Relaxed structures: Fm-3m Pb(100) on Pnna GeAsSe(001)

4 cells of Pb(100) on 1 of GeAsSe(001), with [001] along [100]; the film is strained by +2.7% and +2.6% in the plane and −4.5% along its normal. The learned potential PET-MAD placed the film on the substrate, for up to three pairs of terminations. DFT then relaxed up to 6 Å on each side of the interface, with the rest of the substrate held and the rest of the film rigid, and the same atoms of each slab alone.

The interface (16 As, 16 Ge, 20 Pb and 16 Se atoms), relaxed in r2SCAN+rVV10:
68
Lattice="5.0911 0 0 0 10.1889 0 0 0 48" pbc="T T F"
Se 4.739 1.583 7.447
Se 2.9 8.609 7.445
As 2.148 4.232 7.723
As 0.402 5.965 7.722
Ge 3.823 0 8.93
Ge 1.03 2.556 9.121
Ge 1.521 7.64 9.123
Ge 3.821 5.096 9.326
As 2.145 0.879 10.522
As 0.406 9.315 10.527
Se 4.718 3.491 10.801
Se 2.925 6.698 10.801
Se 2.181 3.502 13.424
Se 0.365 6.687 13.424
As 4.691 0.873 13.659
As 2.945 9.316 13.659
Ge 1.273 5.094 14.91
Ge 3.595 2.547 15.086
Ge 4.041 7.642 15.086
Ge 1.273 0 15.261
As 4.691 4.222 16.512
As 2.945 5.967 16.512
Se 2.181 1.592 16.747
Se 0.365 8.597 16.747
Se 4.726 1.592 19.346
Se 2.91 8.597 19.346
As 2.146 4.222 19.581
As 0.4 5.967 19.581
Ge 3.818 0 20.832
Ge 1.05 2.547 21.007
Ge 1.496 7.642 21.007
Ge 3.818 5.094 21.183
As 2.146 0.873 22.434
As 0.4 9.316 22.434
Se 4.726 3.502 22.669
Se 2.91 6.687 22.669
Se 2.19 3.504 25.287
Se 0.385 6.692 25.287
As 4.705 0.879 25.464
As 2.967 9.316 25.465
Ge 1.291 5.1 26.783
Ge 3.64 2.556 26.919
Ge 4.032 7.64 26.923
Ge 1.291 0.003 27.058
As 4.712 4.231 28.404
As 2.961 5.965 28.407
Se 2.254 1.546 28.609
Se 0.339 8.642 28.609
Pb 5.068 1.232 31.188
Pb 2.579 3.824 31.235
Pb 0.134 6.279 31.219
Pb 2.706 8.863 31.173
Pb 2.565 1.23 33.399
Pb 0.044 3.744 33.434
Pb 2.655 6.374 33.431
Pb 0.113 8.872 33.403
Pb 0.082 1.229 35.889
Pb 2.628 3.776 35.889
Pb 0.082 6.323 35.889
Pb 2.628 8.87 35.889
Pb 2.629 1.23 38.358
Pb 0.083 3.777 38.358
Pb 2.629 6.324 38.358
Pb 0.083 8.871 38.358
Pb 0.088 1.226 40.616
Pb 2.634 3.773 40.616
Pb 0.088 6.32 40.616
Pb 2.634 8.867 40.616

The slab of Pnna GeAsSe(001) alone (16 As, 16 Ge and 16 Se atoms), relaxed in r2SCAN+rVV10:
48
Lattice="5.0911 0 0 0 10.1889 0 0 0 34.56" pbc="T T F"
Se 4.739 1.583 6.682
Se 2.9 8.609 6.679
As 2.148 4.232 6.957
As 0.402 5.965 6.956
Ge 3.823 0 8.164
Ge 1.03 2.556 8.356
Ge 1.521 7.64 8.357
Ge 3.821 5.096 8.56
As 2.145 0.879 9.756
As 0.406 9.315 9.761
Se 4.718 3.491 10.036
Se 2.925 6.698 10.035
Se 2.181 3.502 12.658
Se 0.365 6.687 12.658
As 4.691 0.873 12.893
As 2.945 9.316 12.893
Ge 1.273 5.094 14.144
Ge 3.595 2.547 14.32
Ge 4.041 7.642 14.32
Ge 1.273 0 14.495
As 4.691 4.222 15.746
As 2.945 5.967 15.746
Se 2.181 1.592 15.981
Se 0.365 8.597 15.981
Se 4.726 1.592 18.58
Se 2.91 8.597 18.58
As 2.146 4.222 18.815
As 0.4 5.967 18.815
Ge 3.818 0 20.066
Ge 1.05 2.547 20.241
Ge 1.496 7.642 20.241
Ge 3.818 5.094 20.417
As 2.146 0.873 21.668
As 0.4 9.316 21.668
Se 4.726 3.502 21.903
Se 2.91 6.687 21.903
Se 2.161 3.486 24.528
Se 0.377 6.696 24.526
As 4.685 0.876 24.799
As 2.946 9.313 24.796
Ge 1.267 5.091 26
Ge 3.571 2.552 26.204
Ge 4.058 7.636 26.201
Ge 1.27 10.186 26.394
As 4.687 4.226 27.605
As 2.94 5.958 27.601
Se 2.194 1.574 27.881
Se 0.344 8.608 27.88

The strained slab of Fm-3m Pb(100) alone (20 Pb atoms), relaxed in r2SCAN+rVV10:
20
Lattice="5.0911 0 0 0 10.1889 0 0 0 23.04" pbc="T T F"
Pb 0.096 1.22 6.841
Pb 2.642 3.767 6.841
Pb 0.096 6.314 6.841
Pb 2.642 8.861 6.841
Pb 2.638 1.225 9.002
Pb 0.093 3.772 9.002
Pb 2.638 6.319 9.002
Pb 0.093 8.866 9.002
Pb 0.097 1.217 11.508
Pb 2.643 3.764 11.508
Pb 0.097 6.311 11.508
Pb 2.643 8.858 11.508
Pb 2.644 1.218 13.976
Pb 0.098 3.765 13.976
Pb 2.644 6.312 13.976
Pb 0.098 8.859 13.976
Pb 0.103 1.214 16.235
Pb 2.648 3.761 16.235
Pb 0.103 6.308 16.235
Pb 2.648 8.855 16.235
